Relaxed structures: P4/mcc NbTe4(100) on P-62m Pd2Si(10-10)

1 cell of NbTe4(100) on 2 of Pd2Si(10-10), with [010] along [1-210]; the film is strained by +1.3% and −1.3% in the plane and +0.1% along its normal. The learned potential PET-MAD placed the film on the substrate, for up to three pairs of terminations. DFT then relaxed up to 6 Å on each side of the interface, with the rest of the substrate held and the rest of the film rigid, and the same atoms of each slab alone.

The interface (4 Nb, 36 Pd, 18 Si and 16 Te atoms), relaxed in r2SCAN+rVV10:
74
Lattice="0 6.4656 0 -6.9835 0 0 0 0 40.96" pbc="T T F"
Pd -3.495 4.78 6.639
Pd -0.003 4.78 6.639
Si -5.239 3.169 6.899
Si -1.747 3.169 6.899
Pd -5.24 0.768 7.114
Pd -1.748 0.768 7.114
Pd -3.493 2.493 8.601
Pd -0.001 2.493 8.601
Si -3.494 6.455 8.581
Si -0.002 6.455 8.581
Pd -5.24 4.771 8.768
Pd -1.748 4.771 8.768
Pd -5.239 0.859 10.116
Pd -1.748 0.859 10.116
Si -5.23 3.208 10.54
Si -1.738 3.208 10.54
Pd -3.492 5.247 10.908
Pd -0.001 5.247 10.908
Pd -3.492 1.961 12.031
Pd 0 1.961 12.031
Si -5.238 0 12.368
Si -1.746 0 12.368
Pd -5.238 4.089 12.752
Pd -1.746 4.089 12.752
Pd -5.238 1.52 14.235
Pd -1.746 1.52 14.235
Si -3.492 3.233 14.235
Si 0 3.233 14.235
Pd -3.492 5.777 14.235
Pd 0 5.777 14.235
Pd -5.238 4.089 15.717
Pd -1.746 4.089 15.717
Si -5.238 0 16.101
Si -1.746 0 16.101
Pd -3.492 1.961 16.438
Pd 0 1.961 16.438
Pd 0 5.239 17.596
Pd -3.492 5.18 17.662
Si -5.292 3.238 17.935
Si -1.692 3.238 17.935
Pd -5.245 0.852 18.361
Pd -1.738 0.851 18.361
Pd -3.492 2.54 19.66
Si 0 0.023 19.841
Pd -5.319 4.772 19.83
Pd -1.664 4.772 19.828
Si -3.492 6.4 19.839
Pd 0 2.486 19.933
Pd -5.193 0.767 21.358
Pd -1.79 0.766 21.359
Si -5.059 3.135 21.538
Si -1.925 3.134 21.536
Pd -3.49 4.909 21.974
Pd -0.001 4.25 22.234
Te 0 0.145 23.548
Te -3.492 1.707 23.481
Te 0.001 3.067 24.756
Te -3.49 5.332 24.8
Nb -5.378 0.932 25.786
Nb -1.605 0.933 25.786
Te -3.492 2.95 26.642
Te -0.001 5.258 26.7
Te -3.49 0.042 27.877
Te 0 1.848 27.948
Te -3.489 1.914 30.122
Te -6.982 6.321 30.12
Te -6.978 3.008 31.347
Te -3.486 5.228 31.344
Nb -5.229 0.888 32.218
Nb -1.739 0.889 32.22
Te -3.488 2.943 33.346
Te -6.98 5.306 33.347
Te -3.484 0.244 34.421
Te -6.975 1.527 34.427

The strained slab of P4/mcc NbTe4(100) alone (4 Nb and 16 Te atoms), relaxed in r2SCAN+rVV10:
20
Lattice="0 6.4656 0 -6.9835 0 0 0 0 24" pbc="T T F"
Te -6.981 0.179 6.62
Te -3.488 1.501 6.62
Te -6.981 2.899 7.699
Te -3.488 5.245 7.698
Nb -5.235 0.839 8.804
Nb -1.743 0.839 8.805
Te -3.49 2.982 9.695
Te -6.981 5.164 9.694
Te -6.982 1.819 10.912
Te -3.491 6.325 10.909
Te -3.504 1.867 13.049
Te -0.014 6.274 13.047
Te -0.009 2.961 14.274
Te -3.501 5.181 14.271
Nb -5.244 0.841 15.146
Nb -1.754 0.842 15.147
Te -3.503 2.895 16.273
Te -0.011 5.259 16.274
Te -3.499 0.196 17.348
Te -0.006 1.48 17.354

The interface (4 Nb, 36 Pd, 18 Si and 16 Te atoms), relaxed in r2SCAN+rVV10:
74
Lattice="0 6.4656 0 -6.9835 0 0 0 0 40.96" pbc="T T F"
Pd -5.238 1.715 6.656
Pd -1.746 1.715 6.656
Si -6.982 3.35 6.718
Si -3.49 3.35 6.718
Pd -6.982 5.903 6.98
Pd -3.49 5.903 6.98
Pd -5.237 4.128 8.157
Pd -1.746 4.128 8.157
Si -5.236 0.089 8.491
Si -1.744 0.089 8.491
Pd -3.492 2.016 8.905
Pd 0 2.016 8.905
Pd -3.491 5.158 10.086
Pd 0 5.158 10.086
Si -5.234 3.237 10.405
Si -1.742 3.237 10.405
Pd -5.238 0.843 10.761
Pd -1.746 0.843 10.761
Si -3.492 0 12.252
Si 0 0 12.252
Pd -3.492 2.544 12.252
Pd 0 2.544 12.252
Pd -5.238 4.753 12.252
Pd -1.746 4.753 12.252
Pd -5.238 0.856 13.734
Pd -1.746 0.856 13.734
Si -5.238 3.233 14.118
Si -1.746 3.233 14.118
Pd -3.492 5.194 14.455
Pd 0 5.194 14.455
Pd -3.492 1.961 15.648
Pd 0 1.961 15.648
Si -5.238 0 15.984
Si -1.746 0 15.984
Pd -5.238 4.089 16.368
Pd -1.746 4.089 16.368
Pd -3.518 5.827 17.742
Si -6.965 3.247 17.823
Si -3.51 3.242 17.819
Pd -6.958 5.824 17.753
Pd -5.239 1.546 17.917
Pd -1.745 1.539 17.879
Pd -1.751 4.163 19.186
Pd -5.232 4.13 19.336
Si -5.241 0.03 19.843
Si -1.738 0.092 19.809
Pd -3.462 1.971 20.092
Pd -0.031 1.983 20.09
Pd -3.335 5.332 21.137
Pd -0.157 5.311 21.14
Si -1.752 3.263 21.312
Si -5.237 3.002 21.418
Pd -5.252 0.794 22.178
Pd -1.733 0.953 22.181
Te -5.239 4.767 23.356
Te -1.749 3.05 23.84
Te -5.241 1.742 24.761
Te -1.749 6.012 24.783
Nb -6.766 3.929 25.75
Nb -3.713 3.928 25.752
Te -1.748 1.888 26.696
Te -5.241 6.086 26.721
Te -1.748 4.795 27.784
Te -5.242 3.006 27.963
Te -1.75 2.926 30.131
Te -5.24 4.985 30.133
Te -5.237 1.833 31.355
Te -1.745 6.079 31.358
Nb -6.98 3.959 32.229
Nb -3.49 3.96 32.23
Te -1.747 1.912 33.358
Te -5.239 6.014 33.357
Te -5.235 3.315 34.431
Te -1.743 4.598 34.438

The interface (4 Nb, 36 Pd, 18 Si and 16 Te atoms), relaxed in r2SCAN+rVV10:
74
Lattice="0 6.4656 0 -6.9835 0 0 0 0 43.2" pbc="T T F"
Pd -5.242 4.073 7.588
Pd -1.75 4.073 7.588
Si -5.237 6.448 8.007
Si -1.745 6.448 8.007
Pd -3.492 1.794 8.257
Pd -0.001 1.794 8.257
Pd -3.493 5.278 9.422
Pd -0.001 5.278 9.422
Si -5.232 3.245 9.725
Si -1.74 3.245 9.725
Pd -5.239 0.9 10.242
Pd -1.747 0.9 10.242
Pd -5.237 4.751 11.611
Pd -1.746 4.751 11.611
Pd -3.492 2.581 11.694
Pd 0 2.581 11.694
Si -3.492 6.459 11.669
Si 0 6.459 11.669
Pd -5.238 0.856 13.118
Pd -1.746 0.856 13.118
Si -5.238 3.233 13.502
Si -1.746 3.233 13.502
Pd -3.492 5.194 13.838
Pd 0 5.194 13.838
Pd -3.492 1.961 15.032
Pd 0 1.961 15.032
Si -5.238 0 15.368
Si -1.746 0 15.368
Pd -5.238 4.089 15.752
Pd -1.746 4.089 15.752
Pd -5.238 1.52 17.235
Pd -1.746 1.52 17.235
Si -3.492 3.233 17.235
Si 0 3.233 17.235
Pd -3.492 5.777 17.235
Pd 0 5.777 17.235
Pd -5.237 4.1 18.702
Pd -1.746 4.068 18.708
Si -1.743 6.439 19.048
Si -5.235 6.464 19.071
Pd -6.962 1.97 19.447
Pd -3.516 1.971 19.442
Pd -3.464 5.108 20.668
Pd -0.028 5.118 20.659
Si -5.223 3.259 20.962
Si -1.758 3.279 21.013
Pd -5.229 0.805 21.325
Pd -1.758 0.826 21.271
Pd -6.968 2.575 22.546
Pd -3.512 2.555 22.608
Si -0.031 0.04 22.74
Si -3.462 0.03 22.758
Pd -5.244 4.92 22.864
Pd -1.739 4.852 23.014
Te -1.627 1.927 24.805
Te -5.114 3.427 24.977
Te -1.641 4.791 25.994
Te -5.126 0.642 26.17
Nb -6.912 2.729 27.127
Nb -3.344 2.732 27.134
Te -1.635 0.616 27.964
Te -5.133 4.832 28.02
Te -5.127 1.813 29.252
Te -1.634 3.681 29.251
Te -1.639 1.71 31.417
Te -5.129 3.769 31.419
Te -5.126 0.617 32.642
Te -1.635 4.863 32.644
Nb -6.87 2.743 33.516
Nb -3.38 2.744 33.517
Te -1.637 0.695 34.644
Te -5.128 4.798 34.643
Te -5.125 2.099 35.718
Te -1.632 3.382 35.724
